Relaxed structures: P42/mnm SnO2(100) on Pnma Bi2S3(100)

6 cells of SnO2(100) on 2 of Bi2S3(100), with [01-2] along [010]; the film is strained by +1.1% and −4.2% in the plane and +2.2% along its normal. The learned potential PET-MAD placed the film on the substrate, for up to three pairs of terminations. DFT then relaxed up to 6 Å on each side of the interface, with the rest of the substrate held and the rest of the film rigid, and the same atoms of each slab alone.

The interface (32 Bi, 96 O, 48 S and 48 Sn atoms), relaxed in r2SCAN+rVV10:
224
Lattice="7.9724 0 0 0 11.1017 0 0 0 56" pbc="T T F"
S 0.989 2.112 6.677
S 4.975 2.112 6.677
Bi 2.981 0.486 7.436
Bi 6.967 0.486 7.436
S 2.98 5.05 7.635
S 6.966 5.05 7.635
S 0.99 9.658 8.656
S 4.976 9.658 8.656
Bi 0.987 3.841 8.849
Bi 4.973 3.841 8.849
Bi 2.984 7.551 9.424
Bi 6.97 7.551 9.424
S 2.982 1.465 9.78
S 6.968 1.465 9.78
S 0.989 6.193 10.605
S 4.975 6.193 10.605
Bi 0.99 10.809 11.01
Bi 4.976 10.809 11.01
S 2.984 9.006 11.655
S 6.97 9.006 11.655
S 0.997 3.408 12.469
S 4.983 3.408 12.469
Bi 2.99 5.189 13.082
Bi 6.976 5.189 13.082
S 2.99 0.631 13.519
S 6.976 0.631 13.519
S 0.997 6.979 14.351
S 4.983 6.979 14.351
Bi 0.997 1.936 14.742
Bi 4.983 1.936 14.742
Bi 2.99 9.166 15.073
Bi 6.976 9.166 15.073
S 2.99 4.123 15.464
S 6.976 4.123 15.464
S 0.997 10.471 16.296
S 4.983 10.471 16.296
Bi 0.997 5.913 16.733
Bi 4.983 5.913 16.733
S 2.99 7.694 17.346
S 6.976 7.694 17.346
S 0.997 2.143 18.159
S 4.983 2.143 18.159
Bi 2.99 0.362 18.772
Bi 6.976 0.362 18.772
S 2.99 4.92 19.209
S 6.976 4.92 19.209
S 0.997 9.674 20.04
S 4.983 9.674 20.04
Bi 0.997 3.615 20.431
Bi 4.983 3.615 20.431
Bi 2.99 7.487 20.763
Bi 6.976 7.487 20.763
S 2.99 1.428 21.154
S 6.976 1.428 21.154
S 0.997 6.182 21.986
S 4.983 6.182 21.986
Bi 0.997 10.739 22.422
Bi 4.983 10.739 22.422
S 2.99 8.958 23.035
S 6.976 8.958 23.035
S 5.021 3.442 23.846
S 1.059 3.52 23.868
Bi 7.035 5.297 24.528
Bi 3.069 5.344 24.567
S 3.03 0.64 24.849
S 7.025 0.714 24.845
S 1.061 6.975 25.665
S 5.011 7.007 25.98
Bi 1.028 2.066 26.086
Bi 5.023 2.123 26.091
Bi 3.055 9.55 26.416
Bi 7.029 9.513 26.386
S 6.926 4.012 26.84
S 3.107 4.093 26.867
S 1.075 10.614 27.682
S 5.058 10.505 27.854
Bi 0.944 5.774 28.016
Bi 5.031 6.214 28.466
S 7.32 7.82 28.569
S 2.75 7.288 29.119
O 5.578 2.46 30.142
O 0.221 0.645 30.18
O 2.901 4.178 30.23
O 2.878 9.92 30.17
O 0.138 5.732 30.422
O 5.254 7.637 30.472
Sn 1.887 0.183 31.232
Sn 7.216 2.016 31.24
Sn 2.011 5.726 31.238
Sn 7.216 7.48 31.152
Sn 4.505 9.374 31.221
Sn 4.568 3.783 31.262
O 1.174 7.498 32.037
O 6.493 9.346 31.952
O 3.834 0.078 32.124
O 1.196 1.956 32.114
O 6.503 3.761 32.136
O 3.902 5.576 32.135
O 6.46 0.952 32.775
O 3.825 2.784 32.819
O 1.225 4.696 32.835
O 6.513 6.546 32.82
O 3.791 8.366 32.812
O 1.138 10.206 32.761
Sn 7.24 10.345 33.625
Sn 4.592 1.088 33.699
Sn 1.944 2.971 33.695
Sn 7.29 4.833 33.664
Sn 4.619 6.662 33.677
Sn 1.918 8.498 33.665
O 2.737 1.288 34.599
O 0.084 3.146 34.591
O 5.42 4.988 34.593
O 2.736 6.828 34.571
O 0.058 8.678 34.553
O 5.402 10.505 34.563
O 0.078 0.354 35.16
O 5.396 2.197 35.193
O 2.749 4.058 35.2
O 0.091 5.919 35.192
O 5.397 7.761 35.191
O 2.733 9.61 35.175
Sn 1.938 0.176 36.093
Sn 7.253 2.026 36.093
Sn 4.595 3.876 36.093
Sn 1.938 5.727 36.093
Sn 7.253 7.577 36.093
Sn 4.595 9.427 36.093
O 1.111 1.804 37.049
O 6.426 3.654 37.049
O 3.768 5.505 37.049
O 1.111 7.355 37.049
O 6.426 9.205 37.049
O 3.768 11.055 37.049
O 6.427 0.878 37.565
O 3.769 2.728 37.565
O 1.112 4.579 37.565
O 6.427 6.429 37.565
O 3.769 8.279 37.565
O 1.112 10.13 37.565
Sn 4.596 1.102 38.52
Sn 1.938 2.952 38.52
Sn 7.253 4.802 38.52
Sn 4.596 6.652 38.52
Sn 1.938 8.503 38.52
Sn 7.253 10.353 38.52
O 2.764 1.32 39.474
O 0.106 3.171 39.474
O 5.421 5.021 39.474
O 2.764 6.871 39.474
O 0.106 8.721 39.474
O 5.421 10.572 39.474
O 0.106 0.395 39.995
O 5.421 2.245 39.995
O 2.763 4.096 39.995
O 0.106 5.946 39.995
O 5.421 7.796 39.995
O 2.763 9.646 39.995
Sn 1.938 0.176 40.948
Sn 7.253 2.026 40.948
Sn 4.595 3.876 40.948
Sn 1.938 5.727 40.948
Sn 7.253 7.577 40.948
Sn 4.595 9.427 40.948
O 1.111 1.804 41.903
O 6.426 3.654 41.903
O 3.768 5.505 41.903
O 1.111 7.355 41.903
O 6.426 9.205 41.903
O 3.768 11.055 41.903
O 6.427 0.878 42.419
O 3.769 2.728 42.419
O 1.112 4.579 42.419
O 6.427 6.429 42.419
O 3.769 8.279 42.419
O 1.112 10.13 42.419
Sn 4.596 1.102 43.374
Sn 1.938 2.952 43.374
Sn 7.253 4.802 43.374
Sn 4.596 6.652 43.374
Sn 1.938 8.503 43.374
Sn 7.253 10.353 43.374
O 2.744 1.285 44.285
O 0.087 3.136 44.285
O 5.402 4.986 44.285
O 2.744 6.836 44.285
O 0.087 8.687 44.285
O 5.402 10.537 44.285
O 0.086 0.356 44.891
O 5.401 2.206 44.891
O 2.743 4.057 44.891
O 0.086 5.907 44.891
O 5.401 7.757 44.891
O 2.743 9.608 44.891
Sn 1.944 0.183 45.798
Sn 7.259 2.033 45.798
Sn 4.602 3.883 45.798
Sn 1.944 5.733 45.798
Sn 7.259 7.584 45.798
Sn 4.602 9.434 45.798
O 3.828 0.043 46.668
O 1.171 1.893 46.668
O 6.485 3.743 46.668
O 3.828 5.594 46.668
O 1.171 7.444 46.668
O 6.485 9.294 46.668
O 6.526 1.017 47.397
O 3.868 2.868 47.397
O 1.211 4.718 47.397
O 6.526 6.568 47.397
O 3.868 8.418 47.397
O 1.211 10.269 47.397
Sn 4.563 1.053 48.254
Sn 1.906 2.903 48.254
Sn 7.221 4.754 48.254
Sn 4.563 6.604 48.254
Sn 1.906 8.454 48.254
Sn 7.221 10.304 48.254
O 2.884 1.478 49.275
O 0.227 3.329 49.275
O 5.542 5.179 49.275
O 2.884 7.029 49.275
O 0.227 8.879 49.275
O 5.542 10.73 49.275

The strained slab of P42/mnm SnO2(100) alone (96 O and 48 Sn atoms), relaxed in r2SCAN+rVV10:
144
Lattice="7.9724 0 0 0 11.1017 0 0 0 33.6" pbc="T T F"
O 0.201 0.51 7.27
O 5.516 2.36 7.269
O 2.858 4.21 7.269
O 0.201 6.06 7.269
O 5.516 7.911 7.269
O 2.859 9.761 7.269
Sn 1.888 0.094 8.283
Sn 7.203 1.944 8.283
Sn 4.546 3.794 8.283
Sn 1.888 5.645 8.283
Sn 7.203 7.495 8.282
Sn 4.546 9.345 8.283
O 3.856 0.063 9.138
O 1.199 1.913 9.138
O 6.514 3.763 9.139
O 3.856 5.614 9.139
O 1.198 7.464 9.139
O 6.514 9.314 9.138
O 6.474 0.938 9.867
O 3.816 2.788 9.867
O 1.159 4.639 9.867
O 6.474 6.489 9.867
O 3.817 8.339 9.867
O 1.159 10.189 9.867
Sn 4.588 1.074 10.738
Sn 1.93 2.925 10.738
Sn 7.246 4.775 10.738
Sn 4.589 6.625 10.738
Sn 1.931 8.475 10.738
Sn 7.246 10.325 10.738
O 2.729 1.249 11.646
O 0.071 3.099 11.646
O 5.387 4.949 11.646
O 2.73 6.799 11.646
O 0.072 8.65 11.646
O 5.387 10.501 11.646
O 0.071 0.327 12.247
O 5.387 2.178 12.247
O 2.729 4.028 12.247
O 0.071 5.878 12.248
O 5.387 7.729 12.247
O 2.729 9.579 12.247
Sn 1.925 0.144 13.16
Sn 7.239 1.994 13.16
Sn 4.582 3.844 13.16
Sn 1.925 5.695 13.16
Sn 7.239 7.545 13.16
Sn 4.582 9.395 13.16
O 1.098 1.772 14.115
O 6.412 3.622 14.115
O 3.755 5.473 14.115
O 1.098 7.323 14.115
O 6.412 9.173 14.115
O 3.755 11.023 14.115
O 6.413 0.846 14.631
O 3.756 2.696 14.631
O 1.099 4.547 14.631
O 6.413 6.397 14.631
O 3.756 8.247 14.631
O 1.099 10.098 14.631
Sn 4.582 1.069 15.586
Sn 1.925 2.92 15.586
Sn 7.24 4.77 15.586
Sn 4.582 6.62 15.586
Sn 1.925 8.471 15.586
Sn 7.24 10.321 15.586
O 2.751 1.288 16.54
O 0.093 3.138 16.54
O 5.408 4.989 16.54
O 2.751 6.839 16.54
O 0.093 8.689 16.54
O 5.408 10.54 16.54
O 0.092 0.363 17.061
O 5.407 2.213 17.061
O 2.75 4.064 17.061
O 0.092 5.914 17.061
O 5.407 7.764 17.061
O 2.75 9.614 17.061
Sn 1.925 0.144 18.014
Sn 7.239 1.994 18.014
Sn 4.582 3.844 18.014
Sn 1.925 5.695 18.014
Sn 7.239 7.545 18.014
Sn 4.582 9.395 18.014
O 1.098 1.772 18.97
O 6.412 3.622 18.97
O 3.755 5.473 18.97
O 1.098 7.323 18.97
O 6.412 9.173 18.97
O 3.755 11.023 18.97
O 6.413 0.846 19.485
O 3.756 2.696 19.485
O 1.099 4.547 19.485
O 6.413 6.397 19.485
O 3.756 8.247 19.485
O 1.099 10.098 19.485
Sn 4.582 1.069 20.441
Sn 1.925 2.92 20.441
Sn 7.24 4.77 20.441
Sn 4.582 6.62 20.441
Sn 1.925 8.471 20.441
Sn 7.24 10.321 20.441
O 2.731 1.253 21.351
O 0.073 3.104 21.351
O 5.388 4.954 21.351
O 2.731 6.804 21.351
O 0.073 8.654 21.351
O 5.388 10.505 21.351
O 0.072 0.324 21.958
O 5.387 2.174 21.958
O 2.73 4.025 21.958
O 0.072 5.875 21.958
O 5.387 7.725 21.958
O 2.73 9.575 21.958
Sn 1.931 0.15 22.864
Sn 7.246 2.001 22.864
Sn 4.589 3.851 22.864
Sn 1.931 5.701 22.864
Sn 7.246 7.552 22.864
Sn 4.589 9.402 22.864
O 3.814 0.011 23.734
O 1.157 1.861 23.734
O 6.472 3.711 23.734
O 3.814 5.562 23.734
O 1.157 7.412 23.734
O 6.472 9.262 23.734
O 6.512 0.985 24.463
O 3.855 2.835 24.463
O 1.197 4.686 24.463
O 6.512 6.536 24.463
O 3.855 8.386 24.463
O 1.197 10.236 24.463
Sn 4.55 1.021 25.321
Sn 1.892 2.871 25.321
Sn 7.207 4.721 25.321
Sn 4.55 6.572 25.321
Sn 1.892 8.422 25.321
Sn 7.207 10.272 25.321
O 2.871 1.446 26.341
O 0.213 3.296 26.341
O 5.528 5.147 26.341
O 2.871 6.997 26.341
O 0.213 8.847 26.341
O 5.528 10.697 26.341
